Relaxed point defects in ZnK2O2 (Ibam)

Each is one defect in a periodic cell, named by the atoms that it adds and removes. Nearby atoms may have rearranged, and its site needn't be the most stable one. Unless it was free, the lattice is the bulk crystal's, which may come from another functional.

One K vacancy (K19O20Zn10, charge -1), relaxed in r2SCAN:
49
Lattice="2.9755 -5.2192 8.0604 2.9755 5.2192 8.0604 -8.9264 -5.2192 2.6868" pbc="T T T"
Zn -0.055 0.067 1.316
K -5.217 -3.566 2.72
K -2.144 -1.574 2.688
Zn 0.117 -0.116 4.041
O -7.873 -6.226 5.248
K -6.822 -3.602 5.325
K -0.732 -3.564 5.329
O -1.156 -0.976 5.329
O -4.081 -4.214 5.388
K -3.808 -1.574 5.364
O 1.16 0.938 5.382
Zn -2.895 -5.161 6.691
Zn 0.034 -0.088 6.674
O -3.885 -6.294 7.982
K -5.113 -3.666 8.043
O -1.086 1.019 7.995
O 1.851 4.224 8.036
O -1.885 -4.199 8.114
K 0.73 -3.684 8.099
K -2.151 -1.593 8.072
O 0.911 -1.074 8.129
O -4.828 -0.995 8.077
K 2.135 1.557 8.07
K -5.944 -7.049 9.411
Zn -3.001 -5.307 9.432
Zn -0.08 0.058 9.421
K 2.322 -1.561 10.375
O -4.912 -9.355 10.728
O -4.138 -4.288 10.723
O 1.104 1.004 10.728
O -1.818 -6.194 10.782
O 1.908 -4.198 10.793
K -0.907 -3.567 10.832
K -3.811 -1.614 10.822
O -1.196 -0.923 10.764
K 3.848 1.618 10.783
Zn -3.09 -5.329 12.068
Zn -0.001 -0.036 12.089
K 0.91 -3.571 13.341
K 3.81 -1.612 13.348
O -1.908 -4.199 13.382
O 1.196 -0.926 13.41
O 4.911 1.083 13.443
O -4.03 -6.225 13.543
K -2.325 -1.561 13.8
Zn -2.923 -5.155 14.795
K -0.727 -3.685 16.068
K 2.154 -1.596 16.099
Zn -2.978 -5.21 17.46

One Zn vacancy (K20O20Zn9, charge -2), relaxed in r2SCAN:
49
Lattice="2.9755 -5.2192 8.0604 2.9755 5.2192 8.0604 -8.9264 -5.2192 2.6868" pbc="T T T"
K -1.697 -1.414 2.376
K -5.146 -3.514 2.639
Zn 0.045 -0.017 4.108
K -7.239 -3.82 4.948
K -3.66 -1.626 5.157
O -4.134 -4.206 5.403
O -1.105 -1.057 5.469
K -0.664 -3.624 5.645
O 1.122 0.897 5.571
O -7.743 -6.376 5.676
Zn -2.977 -5.193 6.717
Zn -0.032 -0.136 6.818
K -5.286 -3.623 7.788
O 1.792 4.067 7.761
O -1.816 -4.208 8.029
O -4.845 -1.053 7.965
K 2.179 1.514 7.992
K -6.766 -6.927 8.119
O -4.068 -6.173 8.068
O -1.14 0.964 8.106
O 1.072 -1.091 8.219
K -2.285 -1.624 8.271
K 1.29 -3.817 8.487
Zn -2.96 -5.099 9.369
Zn -0.048 0.011 9.465
O -4.863 -9.24 10.385
K -5.132 -6.681 10.675
O -1.793 -6.125 10.657
O -4.023 -4.124 10.747
K -0.804 -3.512 10.796
K 2.159 -1.462 10.818
O -1.179 -0.905 10.837
O 1.052 1.097 10.751
K 3.777 1.51 10.815
O 1.887 -4.022 11.109
K -4.248 -1.411 11.052
Zn -2.92 -5.21 12.031
Zn -0.012 0.119 12.127
O 4.831 0.9 13.235
O -4.042 -6.312 13.276
O -1.828 -4.254 13.388
K 3.791 -1.708 13.376
K -2.145 -1.604 13.429
O 1.093 -0.955 13.429
K 0.864 -3.645 13.518
Zn -2.94 -5.35 14.674
K -0.86 -3.644 16.036
K 2.148 -1.603 16.127
Zn -3.023 -5.233 17.385

One Zn vacancy (K20O20Zn9, charge -1, atomic moments summing to 0.9 μB), relaxed in r2SCAN:
49
Lattice="2.9755 -5.2192 8.0604 2.9755 5.2192 8.0604 -8.9264 -5.2192 2.6868" pbc="T T T"
K -1.743 -1.426 2.401
K -5.128 -3.516 2.634
Zn 0.047 -0.016 4.121
K -7.189 -3.806 4.974
K -3.661 -1.629 5.159
O -4.133 -4.209 5.402
O -1.092 -1.038 5.446
K -0.689 -3.62 5.633
O 1.125 0.884 5.553
O -7.773 -6.353 5.674
Zn -2.977 -5.195 6.717
Zn -0.03 -0.136 6.82
K -5.267 -3.621 7.795
O 1.827 4.104 7.771
O -1.817 -4.21 8.03
O -4.854 -1.028 7.984
K 2.181 1.512 7.993
K -6.751 -6.929 8.123
O -4.065 -6.177 8.073
O -1.127 0.968 8.091
O 1.075 -1.085 8.203
K -2.277 -1.626 8.266
K 1.229 -3.79 8.482
Zn -2.96 -5.099 9.372
Zn -0.047 0.013 9.462
O -4.905 -9.28 10.406
K -5.127 -6.681 10.686
O -1.794 -6.126 10.664
O 1.057 1.093 10.745
O -4.029 -4.131 10.754
K -0.814 -3.515 10.804
K 2.15 -1.466 10.808
O -1.176 -0.906 10.829
K 3.773 1.511 10.808
K -4.193 -1.438 11.046
O 1.925 -4.05 11.098
Zn -2.92 -5.211 12.033
Zn -0.011 0.118 12.124
O 4.824 0.883 13.25
O -4.047 -6.307 13.289
O -1.839 -4.25 13.401
K 3.77 -1.718 13.362
K -2.142 -1.592 13.43
O 1.087 -0.962 13.423
K 0.853 -3.646 13.517
Zn -2.943 -5.351 14.667
K -0.84 -3.637 16.027
K 2.137 -1.594 16.125
Zn -3.024 -5.229 17.367

One interstitial O atom (K20O21Zn10, charge -2), loosely relaxed in r2SCAN:
51
Lattice="2.9755 -5.2192 8.0604 2.9755 5.2192 8.0604 -8.9264 -5.2192 2.6868" pbc="T T T"
Zn -0.27 0.34 1.523
K -5.313 -3.639 2.756
K -2.299 -1.685 2.974
Zn 0.11 -0.091 4.159
O -7.925 -6.203 5.313
O -4.178 -4.225 5.336
K -0.982 -3.731 5.29
K -6.792 -3.642 5.525
K -3.825 -1.607 5.495
O -1.078 -1.087 5.455
O 1.335 0.698 5.554
Zn -3.13 -5.245 6.73
Zn 0.036 -0.081 6.795
O 2.209 3.511 7.165
K 0.681 -3.486 7.603
O -4.624 -0.768 7.889
O -2.034 -4.162 7.973
O -1.093 1.024 8.048
K -6.656 -6.915 8.091
O -4.162 -6.198 8.115
K -2.166 -1.592 8.198
O 1.013 -1.05 8.247
K 2.172 1.356 8.217
K -5.166 -3.394 8.295
O 0.886 -5.165 9.346
Zn -2.94 -5.208 9.388
Zn -0.116 0.058 9.465
K -0.621 -3.615 10.645
K 2.185 -1.404 10.635
O -5.101 -9.393 10.711
K -5.083 -6.784 10.777
O -1.994 -6.294 10.753
O -4.046 -4.187 10.756
K -4.111 -1.532 10.814
O -1.284 -0.946 10.752
O 1.026 0.975 10.823
K 3.769 1.623 10.768
O 2.444 -3.73 11.326
Zn -2.919 -5.144 12.072
Zn -0.122 -0.07 12.099
K 3.671 -1.911 13.183
K -2.264 -1.611 13.319
O 4.731 0.982 13.289
O -4.027 -6.2 13.388
O -1.841 -4.157 13.395
O 0.944 -1.04 13.446
K 0.844 -3.658 13.475
Zn -2.974 -5.184 14.747
K 2.439 -1.487 16.034
K -0.745 -3.546 16.101
Zn -3.074 -5.275 17.36

One interstitial O atom (K20O21Zn10, charge -1, atomic moments summing to 0.9 μB), loosely relaxed in r2SCAN:
51
Lattice="2.9755 -5.2192 8.0604 2.9755 5.2192 8.0604 -8.9264 -5.2192 2.6868" pbc="T T T"
Zn -0.139 0.28 1.5
K -5.262 -3.614 2.758
K -2.274 -1.691 3.001
Zn 0.072 -0.068 4.156
O -7.871 -6.175 5.349
O -4.162 -4.216 5.344
K -0.958 -3.716 5.281
K -3.834 -1.6 5.523
O -1.076 -1.079 5.456
O 1.245 0.827 5.532
K -6.781 -3.616 5.551
Zn -3.105 -5.203 6.736
Zn 0.008 -0.053 6.798
O 1.984 3.746 7.337
K 0.71 -3.49 7.631
O -1.987 -4.161 8.01
O -4.736 -0.868 7.963
K -6.683 -6.837 8.079
O -4.136 -6.179 8.124
O -1.139 0.982 8.082
K -2.194 -1.589 8.184
O 1.054 -1.023 8.204
K 2.114 1.456 8.235
K -5.178 -3.472 8.297
O 1.094 -5.492 9.079
Zn -2.963 -5.17 9.412
Zn -0.113 0.009 9.466
K -0.514 -3.734 10.527
K 2.186 -1.421 10.635
O -5.034 -9.404 10.719
O -1.922 -6.22 10.744
K -5.086 -6.782 10.772
O -4.089 -4.177 10.775
K -4.012 -1.531 10.809
O -1.232 -1.019 10.766
O 1.024 0.972 10.807
K 3.792 1.649 10.768
O 2.241 -3.85 11.18
Zn -2.914 -5.13 12.073
Zn -0.105 -0.073 12.104
K 3.645 -1.802 13.204
K -2.218 -1.635 13.35
O 4.779 1.021 13.308
O -4.042 -6.197 13.379
O -1.83 -4.194 13.43
K 0.822 -3.646 13.46
O 0.968 -1.022 13.467
Zn -2.991 -5.202 14.74
K -0.793 -3.575 16.09
K 2.201 -1.577 16.057
Zn -3.026 -5.209 17.363

One interstitial Zn atom (K20O20Zn11, charge +2), relaxed in r2SCAN:
51
Lattice="2.9755 -5.2192 8.0604 2.9755 5.2192 8.0604 -8.9264 -5.2192 2.6868" pbc="T T T"
Zn -0.187 0.07 1.34
K -5.214 -3.446 2.6
O 0.937 -0.984 2.579
K -1.97 -1.982 3.012
Zn -0.048 -0.096 4.009
K -6.715 -3.704 5.335
O 0.953 1.042 5.253
K -0.806 -3.825 5.386
K -3.743 -1.577 5.445
O -0.983 -1.157 5.394
O -3.965 -4.167 5.511
Zn -2.963 -5.318 6.736
Zn -0.005 -0.009 6.709
K 0.966 -3.197 7.726
K -6.745 -6.784 8.032
O 1.249 -0.741 8.05
O -1.264 0.777 8.034
K -5.218 -3.706 8.089
K -2.21 -1.738 8.12
K 2.18 1.763 8.119
O -3.952 -6.217 8.16
O -1.434 -4.397 8.182
O -5.053 -1.1 8.194
Zn -2.834 -5.165 9.402
Zn -0.021 -5.212 9.396
Zn -0.032 0.029 9.404
O -1.441 -6.048 10.623
O 1.385 -4.391 10.622
O -5.14 -9.349 10.743
K -5.08 -6.658 10.748
O -3.832 -4.133 10.736
K 2.151 -1.733 10.668
K -3.896 -1.435 10.744
K 3.89 1.527 10.73
O -1.307 -0.729 10.767
O 1.21 0.781 10.767
K -1.022 -3.186 11.065
Zn -2.817 -5.197 12.07
Zn -0.05 0.008 12.102
O -3.916 -6.314 13.285
K 3.707 -1.583 13.323
O 4.817 0.988 13.335
K 0.761 -3.827 13.404
O 0.939 -1.156 13.4
O -1.878 -4.226 13.514
K -2.218 -1.563 13.461
Zn -2.989 -5.326 14.769
K 1.948 -1.985 15.773
K -0.952 -3.7 16.118
O 4.384 -0.831 16.241
Zn -3.173 -5.202 17.469

O in place of one K atom (K19O21Zn10, charge -1), loosely relaxed in r2SCAN:
50
Lattice="2.9755 -5.2192 8.0604 2.9755 5.2192 8.0604 -8.9264 -5.2192 2.6868" pbc="T T T"
Zn -0.097 -0.105 1.4
O -7.763 -4.464 2.69
K -5.14 -3.506 2.747
K -2.22 -1.625 2.763
Zn 0.065 -0.027 4.065
K -6.851 -3.578 5.226
O -4.008 -4.096 5.299
K -0.747 -3.471 5.349
O -1.25 -0.872 5.311
O -7.863 -6.25 5.355
K -3.867 -1.477 5.414
O 1.115 0.984 5.417
Zn -2.917 -5.023 6.686
Zn -0.131 0.057 6.689
O -3.986 -6.142 7.91
K -5.173 -3.593 8.005
O 0.76 -1.066 8.033
O -4.809 -0.96 8.047
K 2.076 1.529 8.041
O -1.886 -4.136 8.135
K 0.831 -3.658 8.068
K -2.177 -1.544 8.065
O -1.161 1.096 8.074
O 1.867 4.173 8.073
K -6.355 -6.796 8.862
Zn -3.076 -5.286 9.419
Zn -0.101 0.025 9.428
K 2.576 -1.559 9.901
O -1.81 -6.115 10.737
O -4.214 -4.289 10.734
O 1.957 -4.156 10.734
K -0.84 -3.569 10.729
O 1.157 0.971 10.668
O -4.853 -8.17 10.756
K -3.744 -1.697 10.83
O -1.186 -0.923 10.809
K 3.825 1.597 10.753
Zn -3.078 -5.287 12.041
Zn 0.094 -0.037 12.06
K 3.666 -1.611 13.114
O -1.955 -4.088 13.357
K 0.745 -3.483 13.383
O 1.18 -0.863 13.475
O 4.883 1.038 13.509
O -3.943 -6.192 13.556
K -2.227 -1.452 13.629
Zn -2.907 -5.051 14.792
K 2.144 -1.516 16.052
K -0.845 -3.522 16.323
Zn -3.063 -5.403 17.402

O in place of one Zn atom (K20O21Zn9, charge -2), loosely relaxed in r2SCAN:
50
Lattice="2.9755 -5.2192 8.0604 2.9755 5.2192 8.0604 -8.9264 -5.2192 2.6868" pbc="T T T"
K -5.126 -3.519 2.619
K -2.087 -1.484 2.963
Zn 0.115 0.013 4.081
K -7.121 -3.754 4.956
O -4.104 -4.17 5.445
K -3.746 -1.591 5.427
O -1.106 -1.055 5.422
O 1.112 0.908 5.626
O -7.557 -6.266 5.752
K -0.593 -3.603 5.779
Zn -2.943 -5.177 6.743
Zn -0.062 -0.178 6.813
O 1.849 4.012 7.297
O -4.825 -0.988 7.824
K -5.267 -3.616 7.913
K 2.122 1.46 8.031
K -6.713 -6.873 8.149
O -4.04 -6.153 8.089
O -1.769 -4.207 8.068
O -1.156 0.943 8.109
O 1.024 -1.146 8.22
K -2.329 -1.645 8.438
K 1.435 -3.956 8.563
O 1.85 3.897 8.787
Zn -2.914 -5.112 9.382
Zn -0.076 -0.003 9.467
O -4.817 -9.233 10.349
K -5.117 -6.666 10.677
O -1.807 -6.132 10.701
O -4.031 -4.077 10.69
K 2.134 -1.403 10.724
O 1.029 1.079 10.743
K -0.742 -3.49 10.773
K 3.679 1.689 10.812
O -1.168 -0.891 10.875
O 1.992 -3.924 11.157
K -4.409 -1.383 11.162
Zn -2.935 -5.123 12.003
Zn 0.014 0.154 12.157
K 3.775 -1.757 13.115
O -4.085 -6.219 13.234
O 4.842 0.977 13.181
O -1.788 -4.198 13.333
K -2.079 -1.576 13.406
K 0.935 -3.61 13.503
O 1.126 -0.923 13.45
Zn -2.976 -5.225 14.582
K -0.755 -3.554 15.95
K 2.273 -1.601 16.129
Zn -2.866 -5.085 17.195

O in place of one Zn atom (K20O21Zn9, charge -1, atomic moments summing to 0.9 μB), loosely relaxed in r2SCAN:
50
Lattice="2.9755 -5.2192 8.0604 2.9755 5.2192 8.0604 -8.9264 -5.2192 2.6868" pbc="T T T"
K -5.115 -3.519 2.619
K -2.142 -1.511 2.961
Zn 0.086 0.022 4.067
K -7.091 -3.712 4.973
O -4.098 -4.171 5.435
O -1.097 -1.037 5.379
K -3.758 -1.587 5.453
O 1.092 0.91 5.56
O -7.609 -6.259 5.749
K -0.625 -3.589 5.761
Zn -2.931 -5.176 6.734
Zn -0.078 -0.176 6.796
O 1.908 3.997 7.367
K -5.246 -3.607 7.907
O -4.842 -0.979 7.861
K 2.146 1.419 8.02
O -4.043 -6.148 8.077
O -1.754 -4.225 8.066
O -1.145 0.946 8.08
K -6.71 -6.89 8.169
O 1.028 -1.139 8.179
K -2.321 -1.665 8.411
K 1.376 -3.935 8.534
O 1.912 3.875 8.813
Zn -2.918 -5.113 9.38
Zn -0.081 -0.011 9.446
O -4.821 -9.248 10.394
K -5.088 -6.679 10.686
O -1.821 -6.135 10.708
O -4.026 -4.078 10.694
K 2.126 -1.409 10.716
O 1.026 1.071 10.712
K -0.783 -3.488 10.777
K 3.667 1.653 10.805
O -1.173 -0.89 10.858
O 1.975 -3.958 11.142
K -4.295 -1.405 11.118
Zn -2.94 -5.128 12.015
Zn 0.013 0.155 12.141
K 3.78 -1.7 13.161
O 4.832 0.967 13.229
O -4.096 -6.201 13.265
O -1.806 -4.189 13.356
K -2.057 -1.572 13.423
O 1.131 -0.919 13.431
K 0.909 -3.588 13.502
Zn -2.977 -5.209 14.603
K -0.74 -3.544 15.962
K 2.263 -1.605 16.152
Zn -2.843 -5.056 17.215

K in place of one O atom (K21O19Zn10, charge +1), loosely relaxed in r2SCAN:
50
Lattice="2.9755 -5.2192 8.0604 2.9755 5.2192 8.0604 -8.9264 -5.2192 2.6868" pbc="T T T"
Zn 0.029 0.102 1.234
K -4.798 -3.665 2.722
K -2.108 -1.567 2.679
Zn 0.033 -0.101 4.008
O -7.91 -6.34 5.264
K -0.929 -3.676 5.335
O -4.004 -4.269 5.366
K -3.765 -1.622 5.36
O -1.103 -1.05 5.356
O 1.237 0.779 5.387
K -6.633 -3.873 5.63
Zn -3.006 -5.29 6.744
Zn -0.001 -0.113 6.708
K -6.863 -7.279 7.569
K 0.639 -3.732 7.921
K -4.882 -3.415 8.004
O -4.027 -6.326 8.104
O -2.033 -4.189 8.116
K -2.132 -1.567 8.081
O 0.967 -1.194 8.121
O -0.962 0.979 8.08
O 1.712 4.264 8.105
O -4.777 -0.914 8.236
K 1.867 1.813 8.314
Zn 0.009 -0.156 9.445
Zn -2.965 -5.267 9.472
K -5.946 -5.599 9.591
K -0.723 -3.66 10.64
K 2.276 -1.679 10.658
K 3.747 1.362 10.715
O -1.849 -6.241 10.803
O 1.947 -4.247 10.791
K -3.804 -1.757 10.773
O -1.122 -1.072 10.808
O 1.071 0.923 10.772
O -4.129 -4.37 10.863
K -4.438 -7.402 11.105
Zn 0.082 -0.161 12.124
Zn -2.877 -5.194 12.183
K 0.842 -3.697 13.335
K -2.099 -1.645 13.314
O -3.873 -6.424 13.482
K 3.786 -1.75 13.511
O 1.106 -1.099 13.509
O 4.71 0.748 13.465
O -1.886 -4.231 13.565
Zn -2.964 -5.345 14.888
K -0.659 -3.697 15.985
K 2.066 -1.601 16.123
Zn -2.955 -5.114 17.617

K in place of one O atom (K21O19Zn10, charge +3), loosely relaxed in r2SCAN:
50
Lattice="2.9755 -5.2192 8.0604 2.9755 5.2192 8.0604 -8.9264 -5.2192 2.6868" pbc="T T T"
Zn -0.13 -0.176 1.55
K -4.729 -3.636 2.724
K -2.232 -1.643 2.924
Zn 0.092 -0.029 4.112
O -7.766 -6.261 5.313
O -1.056 -1.057 5.332
O -3.981 -4.256 5.369
K -0.972 -3.708 5.356
K -3.795 -1.615 5.485
O 1.269 0.83 5.451
K -6.56 -3.839 5.684
Zn -0.002 -0.115 6.729
Zn -3.032 -5.318 6.752
K -6.888 -7.265 7.654
K 0.65 -3.719 7.912
O -1.982 -4.229 8.087
K -4.807 -3.405 8.053
K -2.095 -1.605 8.089
O 0.973 -1.204 8.117
O -0.96 0.993 8.069
O -4.044 -6.332 8.158
O -4.724 -0.844 8.225
O 1.91 4.378 8.152
K 1.72 1.853 8.28
Zn -0.021 -0.151 9.434
Zn -2.928 -5.261 9.461
K -5.918 -5.525 9.656
K 2.243 -1.579 10.496
K -0.714 -3.623 10.649
K 3.726 1.417 10.666
O -1.85 -6.25 10.806
O -4.064 -4.299 10.845
O 2.066 -4.151 10.82
K -3.775 -1.724 10.799
O -1.159 -1.045 10.787
O 1.055 0.928 10.755
K -4.373 -7.431 11.077
Zn 0.068 -0.179 12.118
Zn -2.856 -5.165 12.151
K 3.566 -1.849 13.147
K 0.805 -3.723 13.325
O -3.894 -6.413 13.434
K -2.065 -1.663 13.358
O 4.648 0.701 13.418
O 1.043 -1.144 13.511
O -1.866 -4.239 13.559
Zn -2.995 -5.287 14.785
K -0.617 -3.663 15.944
K 2.118 -1.569 16.067
Zn -3.203 -5.53 17.331

K in place of one O atom (K21O19Zn10, charge +2, atomic moments summing to 0.6 μB), loosely relaxed in r2SCAN:
50
Lattice="2.9755 -5.2192 8.0604 2.9755 5.2192 8.0604 -8.9264 -5.2192 2.6868" pbc="T T T"
Zn -0.043 -0.028 1.354
K -4.8 -3.657 2.714
K -2.167 -1.594 2.777
Zn 0.044 -0.076 4.032
O -7.862 -6.317 5.265
O -1.083 -1.05 5.339
O -3.994 -4.261 5.371
K -0.932 -3.683 5.351
K -3.767 -1.621 5.398
O 1.242 0.798 5.383
K -6.609 -3.871 5.631
Zn -3 -5.294 6.746
Zn 0.01 -0.107 6.707
K -6.872 -7.27 7.575
K 0.65 -3.703 7.94
K -4.841 -3.403 7.994
O -4.017 -6.332 8.114
O -2.011 -4.201 8.119
K -2.111 -1.577 8.071
O 0.994 -1.175 8.119
O -0.957 0.987 8.065
O 1.776 4.302 8.125
O -4.751 -0.884 8.248
K 1.827 1.812 8.305
Zn 0 -0.146 9.437
Zn -2.956 -5.271 9.475
K -5.932 -5.56 9.57
K 2.24 -1.637 10.634
K -0.727 -3.655 10.659
K 3.739 1.373 10.703
O -1.858 -6.251 10.814
O 1.979 -4.216 10.783
K -3.767 -1.761 10.782
O -1.124 -1.064 10.792
O 1.06 0.941 10.764
O -4.116 -4.361 10.868
K -4.469 -7.396 11.123
Zn 0.072 -0.145 12.118
Zn -2.876 -5.195 12.182
K 0.83 -3.699 13.348
K -2.063 -1.651 13.332
K 3.701 -1.788 13.372
O -3.883 -6.424 13.493
O 1.091 -1.102 13.496
O 4.703 0.741 13.464
O -1.879 -4.238 13.566
Zn -2.963 -5.321 14.857
K -0.648 -3.686 15.986
K 2.093 -1.587 16.107
Zn -3.069 -5.31 17.511

K in place of one Zn atom (K21O20Zn9, charge -1), loosely relaxed in r2SCAN:
50
Lattice="2.9755 -5.2192 8.0604 2.9755 5.2192 8.0604 -8.9264 -5.2192 2.6868" pbc="T T T"
K 0 0.102 1.341
K -5.2 -3.516 2.638
K -2.12 -1.494 2.754
Zn 0.048 -0.045 4.202
K -0.826 -3.647 5.248
O -4.117 -4.19 5.404
K -3.778 -1.597 5.378
O -1.106 -1.075 5.539
K -6.73 -3.689 5.563
O 1.213 0.905 5.572
O -7.653 -6.349 5.793
Zn -2.978 -5.187 6.712
Zn 0.04 -0.081 6.819
O 1.701 4.092 7.636
K 0.779 -3.688 7.863
O -4.844 -1.072 7.896
O -1.833 -4.195 8.021
O -4.014 -6.2 8.081
K -2.171 -1.598 8.057
O -1.097 0.985 8.097
K 2.113 1.583 8.1
K -6.681 -6.94 8.169
K -5.126 -3.647 8.18
O 1.078 -1.081 8.224
Zn -2.899 -5.178 9.385
Zn -0.052 0.019 9.465
O -4.778 -9.269 10.207
K -5.106 -6.748 10.735
O -1.76 -6.139 10.703
O -4.021 -4.149 10.712
K -3.831 -1.492 10.678
K 3.841 1.58 10.701
K -0.748 -3.517 10.793
K 2.132 -1.532 10.756
O -1.214 -0.923 10.789
O 1.049 1.068 10.776
O 1.804 -4.055 11.284
Zn -2.921 -5.195 12.026
Zn -0.076 0.042 12.102
O 4.738 0.907 13.231
O -4.048 -6.301 13.267
K 3.706 -1.722 13.321
O -1.875 -4.236 13.397
O 1.037 -0.982 13.406
K -2.128 -1.626 13.47
K 0.826 -3.639 13.586
Zn -3.014 -5.301 14.674
K -0.821 -3.638 15.967
K 2.129 -1.626 16.082
Zn -3.025 -5.258 17.291

Zn in place of one O atom (K20O19Zn11, charge -2, atomic moments summing to 1.3 μB), loosely relaxed in r2SCAN:
50
Lattice="2.9755 -5.2192 8.0604 2.9755 5.2192 8.0604 -8.9264 -5.2192 2.6868" pbc="T T T"
Zn 0.032 0.239 1.566
K -4.679 -3.443 2.716
K -2.031 -1.632 2.687
O 0.941 -1.196 2.872
Zn 0.033 -0.063 4.168
O -3.917 -4.174 5.312
K -0.929 -3.596 5.329
K -3.783 -1.538 5.371
O -1.183 -1.018 5.519
O 1.176 0.886 5.487
K -6.501 -3.462 5.655
Zn -2.98 -5.186 6.706
Zn -0.015 -0.091 6.786
O -5.081 -1.247 7.777
K 0.796 -3.739 7.935
O -4.091 -6.145 8.031
O -1.862 -4.177 8.018
K -6.752 -7.092 8.091
O 1.018 -1.131 8.121
O -0.947 1.069 8.111
K 1.983 1.654 8.108
O 1.91 4.219 8.065
K -2.36 -1.533 8.207
K -5.141 -3.716 8.276
Zn -2.884 -5.248 9.368
Zn -0.01 -0.116 9.447
K 2.258 -1.813 10.604
Zn -4.688 -9.095 10.687
K -5.307 -6.331 10.685
O -1.671 -6.059 10.707
O -3.964 -4.136 10.666
K -0.806 -3.555 10.662
O 1.137 0.894 10.745
K 3.716 1.477 10.69
O -1.134 -1.021 10.8
K -4.018 -1.61 10.916
O 1.691 -4.352 11.034
Zn -2.906 -5.17 12.02
Zn 0.083 -0.147 12.101
O -4.093 -6.167 13.239
O 4.53 0.788 13.229
O -1.903 -4.126 13.421
K 0.802 -3.679 13.375
K 3.784 -1.707 13.35
K -2.276 -1.468 13.389
O 1.117 -1.084 13.499
Zn -3.054 -5.205 14.67
K -0.617 -3.487 15.86
K 2.235 -1.519 16.056
Zn -2.974 -5.178 17.26

Zn in place of one O atom (K20O19Zn11, charge -4), loosely relaxed in r2SCAN:
50
Lattice="2.9755 -5.2192 8.0604 2.9755 5.2192 8.0604 -8.9264 -5.2192 2.6868" pbc="T T T"
K -1.833 -1.495 2.491
Zn -7.207 -4.187 2.569
K -4.394 -3.335 2.666
O 1.01 -1.339 2.956
Zn 0.153 -0.02 4.029
O -3.822 -4.151 5.244
O -1.155 -0.996 5.279
K -0.894 -3.541 5.432
K -3.652 -1.511 5.41
O 1.174 0.858 5.466
K -6.275 -3.326 5.677
Zn -3.01 -5.215 6.675
Zn -0.068 -0.282 6.69
O -5.061 -1.368 7.665
O 1.589 4.069 7.748
K -6.681 -7.071 8.009
O -4.046 -6.198 8.033
O -1.995 -4.105 8.009
O 1.107 -1.167 8.012
O -0.999 0.921 8.004
K 1.864 1.502 7.981
K 0.559 -3.725 8.168
K -5.125 -3.783 8.324
K -2.614 -1.475 8.667
Zn 0.012 -0.196 9.341
Zn -2.859 -5.248 9.394
Zn 3.119 -4.341 9.623
O 1.159 0.941 10.607
K -5.19 -6.625 10.688
O -1.581 -6.013 10.722
O -4 -4.21 10.705
K 2.257 -1.613 10.71
O -0.871 -1.107 10.791
K 3.713 1.397 10.761
K -0.827 -3.578 10.905
O 1.735 -4.166 11.016
K -4.818 -1.804 11.119
Zn -2.895 -5.223 12.056
Zn 0.199 -0.082 12.072
K -2.365 -1.378 13.046
O 4.551 0.833 13.226
O -4.106 -6.158 13.276
K 3.873 -1.721 13.343
O -1.873 -4.132 13.432
K 0.954 -3.643 13.42
O 1.222 -1.026 13.486
Zn -3.006 -5.227 14.737
K -0.697 -3.538 15.808
K 2.076 -1.644 16.014
Zn -3.194 -4.983 17.478

Zn in place of one O atom (K20O19Zn11, charge +1, atomic moments summing to 0.7 μB), relaxed in r2SCAN:
50
Lattice="2.9755 -5.2192 8.0604 2.9755 5.2192 8.0604 -8.9264 -5.2192 2.6868" pbc="T T T"
Zn -0.165 -0.138 1.322
K -4.615 -3.425 2.692
K -2.155 -1.639 2.783
Zn 0.089 -0.02 3.978
O -7.803 -6.204 5.225
O -3.983 -4.189 5.317
K -0.883 -3.665 5.347
O -1.04 -1.035 5.282
O 1.195 0.923 5.333
K -6.596 -3.616 5.55
K -3.762 -1.561 5.459
Zn -3.028 -5.19 6.729
Zn 0.032 -0.06 6.652
K -6.762 -6.942 8.002
O -1.933 -4.17 8.047
K 0.667 -3.663 8.02
O 1.063 -1.086 8.019
O -1.005 0.982 7.997
O -4.099 -6.164 8.119
K -2.159 -1.554 8.066
K 2.036 1.594 8.078
O 1.663 4.118 8.096
K -5.079 -3.59 8.197
O -4.856 -0.939 8.188
Zn -2.909 -5.199 9.434
Zn 0.016 -0.079 9.37
K -5.275 -6.34 10.642
K 2.217 -1.666 10.601
Zn -4.66 -9.163 10.691
O 1.887 -4.268 10.727
K -0.787 -3.586 10.736
O -1.101 -0.997 10.726
O 1.147 0.912 10.714
K 3.798 1.577 10.72
O -1.745 -6.08 10.783
O -3.995 -4.161 10.8
K -3.689 -1.651 10.753
Zn -2.917 -5.22 12.133
Zn 0.065 -0.106 12.077
K 0.852 -3.708 13.31
K 3.635 -1.695 13.309
K -2.128 -1.573 13.403
O -4.037 -6.217 13.465
O -1.869 -4.207 13.527
O 1.025 -1.092 13.486
O 4.743 0.892 13.498
Zn -2.997 -5.196 14.83
K -0.667 -3.554 15.888
K 2.062 -1.602 16.075
Zn -3.208 -5.436 17.476
